Relaxed crystal structures

Cs3RbTe (Pm-3m), relaxed in r2SCAN+rVV10:
{"group": "Pm-3m", "cell": {"a": 7.506}, "sites": [["Rb", "1a", 0, 0, 0], ["Te", "1b", 0.5, 0.5, 0.5], ["Cs", "3c", 0, 0.5, 0.5]]}

Cs7AsTe2 (P63/mmc), relaxed in r2SCAN+rVV10:
{"group": "P6_3/mmc", "cell": {"a": 6.181, "c": 32.462}, "sites": [["As", "2b", 0, 0, 0.25], ["Te", "4f", "1/3", "2/3", 0.0801], ["Cs", "2d", "1/3", "2/3", 0.75], ["Cs", "4f", "1/3", "2/3", 0.1939], ["Cs", "4e", 0, 0, 0.1265], ["Cs", "4f", "1/3", "2/3", 0.9612]]}

Cs9AsTe3 (Pm-3m), relaxed in r2SCAN+rVV10:
{"group": "Pm-3m", "cell": {"a": 8.79}, "sites": [["As", "1a", 0, 0, 0], ["Te", "3c", 0, 0.5, 0.5], ["Cs", "1b", 0.5, 0.5, 0.5], ["Cs", "8g", 0.2331, 0.2331, 0.2331]]}

Cs7AsTe2 (P21/m), relaxed in r2SCAN+rVV10:
{"group": "P2_1/m", "cell": {"a": 10.626, "b": 6.182, "c": 15.527, "beta": 90.34}, "sites": [["As", "2e", 0.2767, 0.25, 0.01], ["Te", "2e", 0.0868, 0.75, 0.3318], ["Te", "2e", 0.5765, 0.25, 0.3292], ["Cs", "2e", 0.4196, 0.75, 0.1409], ["Cs", "2e", 0.0587, 0.75, 0.0713], ["Cs", "2e", 0.6288, 0.25, 0.0917], ["Cs", "2e", 0.7616, 0.75, 0.2405], ["Cs", "2e", 0.2325, 0.25, 0.2411], ["Cs", "2e", 0.418, 0.75, 0.4241], ["Cs", "2e", 0.916, 0.25, 0.4187]]}

Cs7AsTe2 (P2/m), relaxed in r2SCAN+rVV10:
{"group": "P2/m", "cell": {"a": 10.905, "b": 6.073, "c": 15.419, "beta": 92.52}, "sites": [["As", "1a", 0, 0, 0], ["As", "1e", 0.5, 0.5, 0], ["Te", "2m", 0.3292, 0, 0.3385], ["Te", "2n", 0.8155, 0.5, 0.3183], ["Cs", "2m", 0.6571, 0, 0.1448], ["Cs", "2m", 0.3043, 0, 0.0934], ["Cs", "2n", 0.8478, 0.5, 0.0608], ["Cs", "2m", 0.0056, 0, 0.2368], ["Cs", "2n", 0.4698, 0.5, 0.2406], ["Cs", "2m", 0.6627, 0, 0.4192], ["Cs", "2n", 0.1543, 0.5, 0.4209]]}

Cs9AsTe3 (P2/m), relaxed in r2SCAN+rVV10:
{"group": "P2/m", "cell": {"a": 10.886, "b": 6.118, "c": 20.736, "beta": 98.47}, "sites": [["As", "1a", 0, 0, 0], ["As", "1e", 0.5, 0.5, 0], ["Te", "2m", 0.7558, 0, 0.2536], ["Te", "2n", 0.2698, 0.5, 0.2374], ["Te", "1g", 0.5, 0, 0.5], ["Te", "1f", 0, 0.5, 0.5], ["Cs", "2m", 0.3796, 0, 0.1108], ["Cs", "2m", 0.7174, 0, 0.069], ["Cs", "2n", 0.1693, 0.5, 0.0442], ["Cs", "2m", 0.0548, 0, 0.1776], ["Cs", "2n", 0.5938, 0.5, 0.1796], ["Cs", "2m", 0.4463, 0, 0.3157], ["Cs", "2n", 0.9544, 0.5, 0.3106], ["Cs", "2m", 0.8126, 0, 0.4377], ["Cs", "2n", 0.3124, 0.5, 0.4316]]}

Cs7SbTe2 (P2/m), relaxed in r2SCAN+rVV10:
{"group": "P2/m", "cell": {"a": 11.075, "b": 6.236, "c": 15.563, "beta": 92.01}, "sites": [["Sb", "1a", 0, 0, 0], ["Sb", "1e", 0.5, 0.5, 0], ["Te", "2m", 0.3305, 0, 0.3438], ["Te", "2n", 0.8188, 0.5, 0.3243], ["Cs", "2m", 0.6642, 0, 0.1411], ["Cs", "2m", 0.3094, 0, 0.1018], ["Cs", "2n", 0.8502, 0.5, 0.0709], ["Cs", "2m", 0.0068, 0, 0.2489], ["Cs", "2n", 0.4751, 0.5, 0.2531], ["Cs", "2m", 0.664, 0, 0.4169], ["Cs", "2n", 0.1576, 0.5, 0.4212]]}

Cs7SbTe2 (P21/m), relaxed in r2SCAN+rVV10:
{"group": "P2_1/m", "cell": {"a": 10.836, "b": 6.318, "c": 15.668, "beta": 90.28}, "sites": [["Sb", "2e", 0.2762, 0.25, 0.0133], ["Te", "2e", 0.0854, 0.75, 0.336], ["Te", "2e", 0.5789, 0.25, 0.3351], ["Cs", "2e", 0.4184, 0.75, 0.1397], ["Cs", "2e", 0.0582, 0.75, 0.0784], ["Cs", "2e", 0.6292, 0.25, 0.0992], ["Cs", "2e", 0.76, 0.75, 0.2504], ["Cs", "2e", 0.2359, 0.25, 0.2554], ["Cs", "2e", 0.4176, 0.75, 0.4221], ["Cs", "2e", 0.9169, 0.25, 0.4183]]}

Cs7AsTe2 (Cm), relaxed in r2SCAN+rVV10:
{"group": "Cm", "cell": {"a": 21.433, "b": 12.366, "c": 18.745, "beta": 124.48}, "sites": [["Cs", "2a", 0, 0, 0], ["Cs", "2a", 0.0008, 0, 0.6584], ["Cs", "2a", 0.003, 0, 0.3315], ["Cs", "2a", 0.1219, 0, 0.899], ["Cs", "2a", 0.2392, 0, 0.5046], ["Cs", "2a", 0.2481, 0, 0.8088], ["Cs", "2a", 0.2611, 0, 0.181], ["Cs", "2a", 0.4915, 0, 0.9863], ["Cs", "2a", 0.4978, 0, 0.3272], ["Cs", "2a", 0.5878, 0, 0.8423], ["Cs", "2a", 0.5953, 0, 0.6234], ["Cs", "2a", 0.7523, 0, 0.1656], ["Cs", "2a", 0.76, 0, 0.5156], ["Cs", "2a", 0.776, 0, 0.8451], ["Cs", "4b", 0.0036, 0.2569, 0.1663], ["Cs", "4b", 0.0114, 0.2275, 0.5044], ["Cs", "4b", 0.2505, 0.2481, 0.3291], ["Cs", "4b", 0.2527, 0.2508, 0.6782], ["Cs", "4b", 0.2531, 0.2602, 0.9867], ["Cs", "4b", 0.409, 0.1974, 0.6143], ["Cs", "4b", 0.4828, 0.2539, 0.8424], ["As", "2a", 0.3789, 0, 0.74], ["As", "2a", 0.8836, 0, 0.7506], ["As", "4b", 0.1166, 0.2547, 0.7494], ["Te", "2a", 0.3662, 0, 0.0721], ["Te", "2a", 0.3854, 0, 0.4337], ["Te", "2a", 0.8718, 0, 0.4116], ["Te", "2a", 0.8838, 0, 0.0904], ["Te", "4b", 0.1287, 0.2569, 0.4172], ["Te", "4b", 0.1311, 0.2456, 0.0808]]}

Cs7SbTe2 (Immm), relaxed in r2SCAN+rVV10:
{"group": "Immm", "cell": {"a": 6.274, "b": 18.627, "c": 9.146}, "sites": [["Sb", "2a", 0, 0, 0], ["Te", "4g", 0, 0.347, 0], ["Cs", "2c", 0.5, 0.5, 0], ["Cs", "4j", 0.5, 0, 0.2181], ["Cs", "8l", 0, 0.1742, 0.2329]]}

Cs7SbTe2 (Cmc21), relaxed in r2SCAN+rVV10:
{"group": "Cmc2_1", "cell": {"a": 12.3, "b": 25.514, "c": 7.008}, "sites": [["Cs", "4a", 0, 0.3414, 0.06], ["Cs", "4a", 0, 0.14, 0.3705], ["Cs", "8b", 0.1704, 0.9347, 0.3353], ["Cs", "4a", 0, 0.532, -0.0341], ["Cs", "8b", 0.7979, 0.7073, 0.0781], ["Sb", "4a", 0, 0.7953, 0.3748], ["Te", "8b", 0.2122, 0.5756, 0.3373]]}
